Relaxed structures from a DFT study of the step O-H* + MoO2Cl2 → O-MoO2Cl* + HCl on hydroxylated monoclinic ZrO2(-111), with 4.5 bridging OH per nm²

They can include metastable forms, forms that only their symmetry keeps from distorting, and reference structures, such as a clean host or a free molecule. Many lattices were held, and may come from another functional. Learned potentials proposed many of the starting structures, and made any amorphous part.

A slab (1 Cl, 11 H, 1 Mo, 80 O and 36 Zr atoms), relaxed in r2SCAN+rVV10 with the first 45 atoms held:
129
Lattice="11.9703 0 0 -4.9808 11.1149 0 0 0 23" pbc="T T F"
H 0.136 2.003 4.751
H 6.455 5.707 4.751
H 0.808 9.414 4.75
H 7.439 2.71 4.881
H 1.79 6.416 4.881
H -3.862 10.115 4.885
O -0.314 2.757 5.149
O 6.005 6.461 5.15
O 0.357 10.167 5.15
O 7.946 3.331 5.415
O 2.297 7.037 5.414
O -3.355 10.739 5.415
O 10.665 0.424 6.066
O 5.014 4.129 6.065
O -0.636 7.834 6.066
O 8.146 0.699 6.313
O 2.496 4.404 6.311
O -3.154 8.109 6.312
O 4.15 0.677 6.38
Zr 9.684 2.355 6.398
O -1.501 4.382 6.381
Zr 4.033 6.059 6.398
O 4.819 8.087 6.38
Zr -1.617 9.764 6.398
Zr 3.741 2.632 6.796
Zr 0.575 3.813 6.85
Zr -1.91 6.337 6.796
Zr 4.411 10.042 6.796
Zr 6.226 0.108 6.851
O 1.75 2.014 6.925
O 8.07 5.719 6.928
Zr 6.894 7.518 6.851
O 2.42 9.424 6.928
Zr 0.501 0.4 7.155
Zr 6.821 4.106 7.155
Zr 1.17 7.811 7.155
O 5.89 2.14 7.493
O 0.24 5.845 7.493
O 6.559 9.55 7.493
O -0.659 2.231 7.776
O 5.661 5.936 7.777
O 0.01 9.641 7.777
O 8.57 3.07 7.991
O 2.919 6.775 7.991
O -2.731 10.48 7.99
O 3.792 3.004 8.735
O -1.862 6.698 8.745
O 4.471 10.423 8.742
O 6.686 0.192 9.07
O 1.021 3.903 9.066
O 7.352 7.596 9.079
O 0.236 0.312 9.297
O 6.569 4.019 9.295
O 0.908 7.722 9.295
Zr 5.551 2.026 9.586
Zr -0.094 5.739 9.597
Zr 6.222 9.444 9.62
O 4.247 0.466 9.786
O -1.409 4.167 9.803
O 4.916 7.872 9.779
Zr -0.276 2.333 9.919
Zr 6.039 6.041 9.923
Zr 0.388 9.746 9.921
Zr 8.621 3.555 10.028
Zr 2.965 7.26 10.01
Zr -2.687 10.954 10.007
O 4.081 5.44 10.145
O -1.569 9.126 10.146
O 9.739 1.732 10.198
Zr 8.448 0.134 10.342
Zr 2.773 3.874 10.327
Zr -2.881 7.56 10.347
O 1.788 1.872 10.61
O 2.45 9.281 10.638
O 8.093 5.561 10.665
O 7.289 1.987 10.859
O 1.644 5.699 10.863
O -3.998 9.396 10.864
O 4.572 2.961 11.169
O -1.105 6.601 11.203
O 5.21 10.296 11.218
O -0.212 2.813 11.947
O 0.416 10.159 11.939
O 6.079 6.481 11.957
O 3.322 7.343 12.145
O -2.321 11.058 12.139
O 8.909 3.649 12.245
O 8.119 0.039 12.448
O 2.448 3.743 12.419
O -3.226 7.443 12.449
Zr 1.539 1.752 12.758
Zr 7.816 5.481 12.822
Zr 2.164 9.179 12.781
O 0.235 0.168 12.986
Zr 7.64 2.024 13.006
Zr 4.553 3.24 13.125
Zr 2.141 5.79 13.078
Zr -1.073 6.981 13.144
O 0.934 7.58 13.08
Zr -3.574 9.482 13.083
Zr 5.259 10.653 13.231
O 5.696 1.42 13.305
O 6.597 3.836 13.319
Zr -1.221 3.652 13.534
O 4.172 5.21 13.549
Zr 4.953 7.252 13.545
O -1.487 8.919 13.545
O 6.459 8.883 13.517
Zr -0.712 10.938 13.53
O 9.723 1.664 13.643
O 0.193 5.209 13.577
O 3.295 1.767 13.899
O -2.333 5.456 13.867
O 3.962 9.145 13.851
O 0.497 2.563 14.426
O 6.677 6.328 14.527
O 1.067 10.054 14.498
O 3.029 6.832 14.793
O -2.697 10.541 14.762
H 1.594 10.722 14.963
H 6.485 5.616 15.147
H 1.807 0.149 15.187
O 7.733 1.491 15.186
H 0.887 2.901 15.236
H 2.587 7.587 15.201
O 10.335 0.101 15.487
O 10.136 3.18 15.6
Mo 9.411 1.565 15.762
Cl 9.111 1.48 18.022

A slab (1 Cl, 11 H, 1 Mo, 80 O and 36 Zr atoms), relaxed in rev-vdW-DF2 with the first 45 atoms held:
129
Lattice="11.9703 0 0 -4.9808 11.1149 0 0 0 23" pbc="T T F"
H 0.136 2.003 4.751
H 6.455 5.707 4.751
H 0.808 9.414 4.75
H 7.439 2.71 4.881
H 1.79 6.416 4.881
H -3.862 10.115 4.885
O -0.314 2.757 5.149
O 6.005 6.461 5.15
O 0.357 10.167 5.15
O 7.946 3.331 5.415
O 2.297 7.037 5.414
O -3.355 10.739 5.415
O 10.665 0.424 6.066
O 5.014 4.129 6.065
O -0.636 7.834 6.066
O 8.146 0.699 6.313
O 2.496 4.404 6.311
O -3.154 8.109 6.312
O 4.15 0.677 6.38
Zr 9.684 2.355 6.398
O -1.501 4.382 6.381
Zr 4.033 6.059 6.398
O 4.819 8.087 6.38
Zr -1.617 9.764 6.398
Zr 3.741 2.632 6.796
Zr 0.575 3.813 6.85
Zr -1.91 6.337 6.796
Zr 4.411 10.042 6.796
Zr 6.226 0.108 6.851
O 1.75 2.014 6.925
O 8.07 5.719 6.928
Zr 6.894 7.518 6.851
O 2.42 9.424 6.928
Zr 0.501 0.4 7.155
Zr 6.821 4.106 7.155
Zr 1.17 7.811 7.155
O 5.89 2.14 7.493
O 0.24 5.845 7.493
O 6.559 9.55 7.493
O -0.659 2.231 7.776
O 5.661 5.936 7.777
O 0.01 9.641 7.777
O 8.57 3.07 7.991
O 2.919 6.775 7.991
O -2.731 10.48 7.99
O 3.789 3.002 8.742
O -1.865 6.697 8.753
O 4.468 10.421 8.751
O 6.691 0.193 9.075
O 1.025 3.904 9.07
O 7.356 7.597 9.085
O 0.234 0.31 9.307
O 6.568 4.017 9.305
O 0.906 7.72 9.304
Zr 5.552 2.025 9.592
Zr -0.093 5.739 9.603
Zr 6.222 9.443 9.629
O 4.244 0.465 9.797
O -1.411 4.166 9.812
O 4.914 7.871 9.789
Zr -0.274 2.334 9.93
Zr 6.042 6.042 9.936
Zr 0.391 9.746 9.932
Zr 8.617 3.549 10.039
Zr 2.961 7.255 10.021
Zr -2.691 10.949 10.018
O 9.74 1.728 10.208
O 4.082 5.436 10.155
O -1.569 9.123 10.156
Zr 2.772 3.87 10.344
Zr 8.446 0.13 10.36
Zr -2.882 7.556 10.367
O 1.788 1.87 10.624
O 8.094 5.558 10.68
O 2.451 9.278 10.652
O 7.285 1.983 10.88
O 1.64 5.696 10.884
O -4.002 9.393 10.887
O 4.574 2.958 11.185
O -1.102 6.596 11.223
O 5.213 10.292 11.241
O -0.217 2.811 11.968
O 6.075 6.477 11.978
O 0.412 10.152 11.958
O 3.325 7.345 12.167
O -2.318 11.058 12.161
O 8.912 3.645 12.263
O 2.446 3.739 12.444
O 8.12 0.034 12.474
O -3.228 7.437 12.475
Zr 1.539 1.751 12.782
Zr 7.815 5.476 12.846
Zr 2.163 9.176 12.804
O 0.233 0.167 13.018
Zr 7.645 2.022 13.037
Zr 4.552 3.231 13.148
Zr 2.145 5.788 13.108
O 0.934 7.576 13.115
Zr -3.572 9.48 13.113
Zr -1.075 6.97 13.172
O 5.695 1.413 13.324
Zr 5.254 10.65 13.26
O 6.597 3.832 13.356
Zr -1.221 3.642 13.571
O 0.196 5.201 13.614
O 4.175 5.207 13.577
Zr 4.954 7.25 13.581
O -1.487 8.914 13.574
O 6.459 8.878 13.552
Zr -0.713 10.934 13.565
O 9.723 1.659 13.681
O 3.292 1.765 13.941
O -2.337 5.447 13.908
O 3.956 9.142 13.893
O 0.501 2.555 14.465
O 1.067 10.051 14.535
O 6.682 6.326 14.565
O 3.035 6.821 14.837
O -2.694 10.532 14.804
H 1.6 10.726 15.005
H 1.809 0.151 15.233
O 7.719 1.483 15.221
H 6.492 5.609 15.196
H 2.588 7.586 15.247
H 0.914 2.919 15.264
O 10.336 0.092 15.538
O 10.136 3.177 15.652
Mo 9.401 1.558 15.822
Cl 9.081 1.473 18.083

A slab (1 Cl, 11 H, 1 Mo, 80 O and 36 Zr atoms), relaxed in PBEsol with the first 45 atoms held:
129
Lattice="11.9703 0 0 -4.9808 11.1149 0 0 0 23" pbc="T T F"
H 0.136 2.003 4.751
H 6.455 5.707 4.751
H 0.808 9.414 4.75
H 7.439 2.71 4.881
H 1.79 6.416 4.881
H -3.862 10.115 4.885
O -0.314 2.757 5.149
O 6.005 6.461 5.15
O 0.357 10.167 5.15
O 7.946 3.331 5.415
O 2.297 7.037 5.414
O -3.355 10.739 5.415
O 10.665 0.424 6.066
O 5.014 4.129 6.065
O -0.636 7.834 6.066
O 8.146 0.699 6.313
O 2.496 4.404 6.311
O -3.154 8.109 6.312
O 4.15 0.677 6.38
Zr 9.684 2.355 6.398
O -1.501 4.382 6.381
Zr 4.033 6.059 6.398
O 4.819 8.087 6.38
Zr -1.617 9.764 6.398
Zr 3.741 2.632 6.796
Zr 0.575 3.813 6.85
Zr -1.91 6.337 6.796
Zr 4.411 10.042 6.796
Zr 6.226 0.108 6.851
O 1.75 2.014 6.925
O 8.07 5.719 6.928
Zr 6.894 7.518 6.851
O 2.42 9.424 6.928
Zr 0.501 0.4 7.155
Zr 6.821 4.106 7.155
Zr 1.17 7.811 7.155
O 5.89 2.14 7.493
O 0.24 5.845 7.493
O 6.559 9.55 7.493
O -0.659 2.231 7.776
O 5.661 5.936 7.777
O 0.01 9.641 7.777
O 8.57 3.07 7.991
O 2.919 6.775 7.991
O -2.731 10.48 7.99
O 3.789 2.994 8.729
O -1.865 6.687 8.74
O 4.468 10.411 8.739
O 6.684 0.19 9.062
O 1.017 3.902 9.057
O 7.35 7.596 9.072
O 0.237 0.31 9.289
O 6.571 4.016 9.287
O 0.91 7.72 9.285
Zr 5.55 2.018 9.571
Zr -0.094 5.733 9.583
Zr 6.221 9.437 9.608
O 4.247 0.462 9.783
O -1.408 4.165 9.808
O 4.917 7.87 9.779
Zr -0.276 2.334 9.909
Zr 6.041 6.04 9.913
Zr 0.39 9.745 9.909
Zr 8.618 3.549 10.019
Zr 2.963 7.256 9.999
Zr -2.69 10.951 9.995
O 4.08 5.438 10.127
O -1.572 9.127 10.125
O 9.736 1.732 10.178
Zr 8.447 0.137 10.337
Zr 2.772 3.877 10.318
Zr -2.881 7.565 10.341
O 1.784 1.872 10.596
O 2.448 9.28 10.625
O 8.092 5.559 10.653
O 7.29 1.983 10.843
O 1.646 5.699 10.848
O -3.997 9.396 10.853
O 4.569 2.964 11.143
O -1.098 6.617 11.18
O 5.218 10.309 11.203
O -0.219 2.793 11.935
O 6.076 6.474 11.936
O 0.409 10.146 11.92
O 3.316 7.341 12.125
O -2.328 11.057 12.118
O 8.902 3.645 12.232
O 8.118 0.037 12.432
O 2.448 3.742 12.399
O -3.227 7.439 12.432
Zr 1.537 1.749 12.734
Zr 7.817 5.476 12.798
Zr 2.161 9.177 12.757
O 0.244 0.161 13.006
Zr 7.64 2.027 12.986
Zr 4.548 3.233 13.092
Zr 2.151 5.795 13.057
Zr -1.069 6.974 13.117
O 0.942 7.58 13.099
Zr -3.564 9.484 13.062
Zr 5.261 10.642 13.213
O 5.692 1.423 13.276
O 6.591 3.834 13.301
Zr -1.218 3.653 13.516
O 0.193 5.208 13.533
O 4.174 5.207 13.517
Zr 4.956 7.249 13.52
O -1.486 8.916 13.508
O 6.462 8.879 13.496
Zr -0.715 10.936 13.506
O 9.72 1.659 13.618
O -2.327 5.454 13.835
O 3.964 9.137 13.821
O 3.292 1.762 13.87
O 0.502 2.58 14.391
O 6.666 6.313 14.495
O 1.072 10.076 14.462
O -2.651 10.532 14.735
O 3.062 6.825 14.765
H 1.602 10.784 14.889
H 1.862 0.171 15.142
O 7.719 1.489 15.149
H 6.431 5.558 15.064
H 0.883 2.898 15.224
H 2.622 7.604 15.156
O 10.317 0.09 15.462
O 10.145 3.178 15.562
Mo 9.404 1.564 15.72
Cl 9.105 1.502 17.974
